Relaxed structures: Fm-3m Li2O(111) on Pnma CaSc2O4(100)

4 cells of Li2O(111) on 1 of CaSc2O4(100), with [10-1] along [010]; the film is strained by −0.7% and −2.7% in the plane and +0.9% along its normal. The learned potential PET-MAD placed the film on the substrate, for up to three pairs of terminations. DFT then relaxed up to 6 Å on each side of the interface, with the rest of the substrate held and the rest of the film rigid, and the same atoms of each slab alone.

The interface (8 Ca, 56 Li, 60 O and 16 Sc atoms), relaxed in r2SCAN+rVV10:
140
Lattice="3.1395 0 0 0 11.1033 0 0 0 50.4" pbc="T T F"
Ca 2.359 9.276 6.928
O 0.787 7.644 7.066
O 0.787 10.876 7.63
O 2.355 4.758 8.236
Sc 2.355 6.735 8.226
Sc 2.354 1.167 8.334
O 0.785 2.292 8.801
O 2.356 8.765 9.191
Sc 0.786 4.314 9.43
O 0.788 6.429 9.684
Sc 0.787 9.883 9.779
O 2.355 0.263 10.106
O 2.354 3.622 10.905
Ca 0.784 1.822 11.272
Ca 2.356 7.175 11.307
O 0.785 9.201 11.695
O 0.785 5.813 12.468
O 2.355 0.845 12.886
Sc 2.355 4.363 12.886
Sc 2.355 9.858 12.973
O 0.785 3.153 13.444
O 2.355 7.95 13.836
Sc 0.785 1.245 14.308
Sc 0.785 6.74 14.395
O 0.785 10.259 14.395
O 2.355 5.29 14.812
O 2.355 1.916 15.602
Ca 0.785 3.852 15.943
Ca 2.355 9.404 16.049
O 0.785 7.467 16.389
O 0.785 10.842 17.179
Sc 2.355 1.189 17.597
O 2.355 4.707 17.597
Sc 2.355 6.797 17.683
O 0.785 2.398 18.155
O 2.355 8.705 18.547
Sc 0.785 4.306 19.019
O 0.785 6.396 19.105
Sc 0.785 9.915 19.105
O 2.355 0.261 19.523
O 2.355 3.692 20.299
Ca 0.784 1.684 20.592
Ca 2.355 7.296 20.758
O 0.785 9.139 21.15
O 0.785 5.876 21.974
O 2.355 0.795 22.178
Sc 2.355 4.383 22.278
Sc 2.354 9.812 22.552
O 0.785 3.189 22.73
O 2.355 7.896 23.428
Sc 0.786 1.243 23.538
O 0.785 10.333 23.819
Sc 0.785 6.723 23.87
O 2.355 5.23 24.322
O 2.355 1.939 24.74
Ca 0.785 3.585 25.255
Li 0.784 9.782 25.591
Li 2.354 5.951 26.052
Li 2.355 0.84 26.212
O 0.785 7.015 26.357
Li 2.354 8.171 26.64
O 2.354 10.063 26.818
O 0.784 1.691 27.234
O 2.353 4.352 27.181
Li 0.785 5.57 27.595
Li 0.784 10.912 27.588
Li 2.353 2.339 27.677
Li 0.782 3.517 27.889
Li 0.783 7.463 28.818
Li 2.354 9.855 28.799
Li 0.784 1.55 29.097
Li 2.353 4.543 29.091
O 0.784 5.382 29.6
O 2.353 8.146 29.644
O 2.354 2.63 29.658
O 0.783 10.864 29.651
Li 2.353 0.616 30.302
Li 2.353 6.377 30.263
Li 0.783 9.088 30.321
Li 0.784 3.512 30.368
Li 2.353 2.581 31.631
Li 0.783 5.357 31.631
Li 2.353 8.132 31.631
Li 0.783 10.908 31.631
O 2.353 0.731 32.297
O 0.784 3.506 32.297
O 2.353 6.282 32.297
O 0.784 9.058 32.297
Li 0.783 1.656 32.962
Li 2.353 4.432 32.962
Li 0.783 7.208 32.962
Li 2.353 9.984 32.962
Li 2.353 0.73 34.291
Li 0.783 3.506 34.291
Li 2.353 6.282 34.291
Li 0.783 9.058 34.291
O 0.784 1.656 34.957
O 2.353 4.432 34.957
O 0.784 7.208 34.957
O 2.353 9.983 34.957
Li 2.353 2.581 35.622
Li 0.783 5.357 35.622
Li 2.353 8.133 35.622
Li 0.783 10.909 35.622
Li 0.783 1.655 36.952
Li 2.353 4.431 36.952
Li 0.783 7.207 36.952
Li 2.353 9.983 36.952
O 2.353 2.581 37.617
O 0.784 5.357 37.617
O 2.353 8.133 37.617
O 0.784 10.909 37.617
Li 2.353 0.731 38.283
Li 0.783 3.507 38.283
Li 2.353 6.282 38.283
Li 0.783 9.058 38.283
Li 2.353 2.573 39.593
Li 0.783 5.349 39.593
Li 2.353 8.124 39.593
Li 0.783 10.9 39.593
O 2.356 0.724 40.245
O 0.787 3.499 40.245
O 2.356 6.275 40.245
O 0.787 9.051 40.245
Li 0.782 1.647 40.911
Li 2.352 4.422 40.911
Li 0.782 7.198 40.911
Li 2.352 9.974 40.911
Li 2.354 0.715 42.23
Li 0.785 3.491 42.23
Li 2.354 6.267 42.23
Li 0.785 9.043 42.23
O 0.785 1.641 42.896
O 2.355 4.416 42.896
O 0.785 7.192 42.896
O 2.355 9.968 42.896
Li 2.352 2.558 43.536
Li 0.782 5.334 43.536
Li 2.352 8.11 43.536
Li 0.782 10.886 43.536

The strained slab of Fm-3m Li2O(111) alone (56 Li and 28 O atoms), relaxed in r2SCAN+rVV10:
84
Lattice="3.1395 0 0 0 11.1033 0 0 0 30.24" pbc="T T F"
Li 2.353 0.761 6.514
Li 0.784 3.537 6.514
Li 2.353 6.313 6.514
Li 0.784 9.089 6.514
O 0.783 1.682 7.153
O 2.353 4.458 7.153
O 0.783 7.234 7.153
O 2.353 10.01 7.153
Li 2.353 2.607 7.824
Li 0.783 5.383 7.824
Li 2.353 8.159 7.824
Li 0.783 10.935 7.824
Li 0.783 1.674 9.148
Li 2.353 4.45 9.148
Li 0.783 7.226 9.148
Li 2.353 10.002 9.148
O 2.352 2.599 9.812
O 0.783 5.375 9.812
O 2.352 8.151 9.812
O 0.783 10.927 9.812
Li 2.352 0.749 10.477
Li 0.782 3.525 10.477
Li 2.352 6.301 10.477
Li 0.782 9.076 10.477
Li 2.352 2.592 11.795
Li 0.782 5.367 11.795
Li 2.352 8.143 11.795
Li 0.782 10.919 11.795
O 2.352 0.741 12.46
O 0.782 3.517 12.46
O 2.352 6.293 12.46
O 0.782 9.069 12.46
Li 0.782 1.667 13.125
Li 2.352 4.443 13.125
Li 0.782 7.219 13.125
Li 2.352 9.994 13.125
Li 2.352 0.741 14.455
Li 0.782 3.517 14.455
Li 2.352 6.293 14.455
Li 0.782 9.069 14.455
O 0.782 1.667 15.121
O 2.352 4.442 15.121
O 0.782 7.218 15.121
O 2.352 9.994 15.121
Li 2.352 2.592 15.786
Li 0.782 5.368 15.786
Li 2.352 8.144 15.786
Li 0.782 10.92 15.786
Li 0.782 1.666 17.115
Li 2.352 4.442 17.115
Li 0.782 7.218 17.115
Li 2.352 9.994 17.115
O 2.352 2.592 17.781
O 0.782 5.368 17.781
O 2.352 8.144 17.781
O 0.782 10.919 17.781
Li 2.352 0.742 18.446
Li 0.782 3.518 18.446
Li 2.352 6.293 18.446
Li 0.782 9.069 18.446
Li 2.352 2.584 19.756
Li 0.782 5.359 19.756
Li 2.352 8.135 19.756
Li 0.782 10.911 19.756
O 2.355 0.734 20.409
O 0.786 3.51 20.409
O 2.355 6.286 20.409
O 0.786 9.062 20.409
Li 0.781 1.657 21.075
Li 2.351 4.433 21.075
Li 0.781 7.209 21.075
Li 2.351 9.985 21.075
Li 2.353 0.726 22.394
Li 0.784 3.502 22.394
Li 2.353 6.278 22.394
Li 0.784 9.053 22.394
O 0.784 1.651 23.06
O 2.354 4.427 23.06
O 0.784 7.203 23.06
O 2.354 9.979 23.06
Li 2.351 2.569 23.7
Li 0.781 5.345 23.7
Li 2.351 8.121 23.7
Li 0.781 10.897 23.7
